Relaxed surfaces of CdSiAlAs3 (Cc)

Miller indices refer to the conventional cell with roughly a = 7.0 Å, b = 12.2 Å, c = 7.0 Å, beta = 109.5°. A slab's termination, or an adsorbate's site, needn't be the most stable one. Unless it was free, the lattice is the bulk crystal's, which may come from another functional.

A (11-1) slab (6 Al, 18 As, 6 Cd and 6 Si atoms), relaxed in r2SCAN with the first 12 atoms held:
36
Lattice="7.0843 0 0 2.4319 7.8696 0 0 0 28.362" pbc="T T F"
Cd 4.379 3.042 12.295
Si 5.477 6.917 12.266
As 6.896 2.302 12.646
As 7.699 6.364 12.84
Al 6.664 0.222 13.94
Al 7.772 4.19 13.991
As 4.308 7.22 14.342
As 2.996 3.625 14.441
Si 4.232 5.181 15.627
Cd 3.004 1.346 15.717
As 5.529 0.721 16.017
As 6.465 4.432 16.096
As 6.103 6.826 7.27
As 4.419 3.005 7.747
Cd 3.566 6.95 7.74
Si 2.678 4.41 7.951
Al 5.779 4.9 8.739
Al 4.243 0.762 8.805
As 6.613 0.345 9.357
As 7.98 3.877 9.352
Si 0.84 1.829 10.561
Cd 2.067 5.936 10.671
As 4.607 5.249 10.923
As 3.074 1.104 11.026
Si 6.496 2.372 17.32
Cd 7.71 6.382 17.404
As 3.187 5.624 17.673
As 1.648 1.891 17.988
Al 3.952 7.529 19.003
Al 2.982 3.694 19.158
As 5.29 2.565 19.424
As 6.152 6.731 19.693
Si 5.431 0.257 20.046
Cd 7.019 4.319 20.471
As 2.628 7.209 21.088
As 2.329 4.733 21.327

A (22-1) slab (16 Al, 48 As, 16 Cd and 16 Si atoms), relaxed in r2SCAN with the first 36 atoms held:
96
Lattice="13.4933 0 0 -1.5117 14.0877 0 0 0 26.29" pbc="T T F"
Al 0.025 2.755 11.105
Al -0.731 9.799 11.105
As 13.074 0.386 11.308
As 12.319 7.429 11.308
Cd 10.498 0.102 11.626
Cd 9.742 7.146 11.626
As 9.323 4.561 11.668
As 8.567 11.605 11.668
As 6.202 1.853 12.123
Cd 6.747 4.443 12.078
As 5.446 8.897 12.123
Cd 5.991 11.487 12.078
Al 3.776 1.825 12.534
Al 3.02 8.869 12.534
As 2.311 6.484 12.577
As 1.556 13.528 12.577
Si -0.057 6.306 12.994
Si -0.812 13.35 12.994
As 12.809 3.993 13.145
As 12.054 11.037 13.145
Si 10.441 3.735 13.518
Si 9.685 10.779 13.518
As 9.953 1.447 13.84
As 9.197 8.491 13.84
Al 7.527 1.114 14.083
Al 6.771 8.158 14.083
As 6.328 5.789 14.285
As 5.572 12.832 14.285
As 3.332 2.92 14.645
Cd 3.751 5.505 14.604
As 2.576 9.964 14.645
Cd 2.995 12.549 14.604
As 0.211 0.212 15.1
Cd 0.756 2.802 15.055
As -0.545 7.256 15.1
Cd 0 9.846 15.055
As 12.119 0.887 7.754
As 8.628 4.69 7.847
As 8.035 11.811 7.789
As 5.748 1.968 8.097
As 5.079 9.05 8.114
As 1.823 6.068 8.418
As 1.201 13.098 8.431
Si 8.662 13.968 8.386
Si 9.744 6.557 8.632
Al 6.428 4.191 8.707
Al 5.824 11.281 8.692
Cd 2.6 8.528 8.925
Cd 3.305 1.466 8.953
As 12.235 3.114 8.976
Cd 12.708 6.127 8.996
As 11.677 10.358 8.995
Cd -1.35 12.958 9.146
Al 9.893 3.436 9.565
As 8.38 8.217 9.574
Al 9.382 10.579 9.58
As 8.943 1.18 9.822
Si 6.612 0.92 9.973
Si 5.996 7.984 9.962
As 5.24 5.704 10.179
As 4.528 12.706 10.186
Si 2.809 5.427 10.419
Si 2.104 12.433 10.417
As 2.454 3.109 10.84
As 1.716 10.123 10.85
Al 11.321 0.248 15.539
As 9.761 4.916 15.503
Al 10.5 7.32 15.64
As 9.081 11.918 15.581
Si 7.403 4.684 16.035
Si 6.715 11.733 15.999
As 6.856 2.33 16.149
As 6.185 9.385 16.143
Si 3.846 9.159 16.443
Si 4.456 2.091 16.515
As 3.219 6.909 16.813
As 2.344 13.917 16.878
Al 0.807 7.077 17.119
Al -0.108 13.616 17.123
Cd 11.368 3.776 17.169
Cd 10.42 10.286 17.155
As -0.602 11.226 17.548
Cd 8.509 0.831 17.678
Cd 7.783 7.812 17.654
As 11.356 1.271 17.777
Si 0.947 9.606 17.818
Al 3.936 12.396 17.805
Al 4.637 5.304 17.85
Si 1.339 3.096 18.01
As 10.345 7.893 17.987
As 0.03 4.924 18.111
As 6.995 5.357 18.248
As 6.334 12.455 18.227
As 3.667 3.15 18.515
As 3.144 10.175 18.465
As 0.225 1.103 18.715
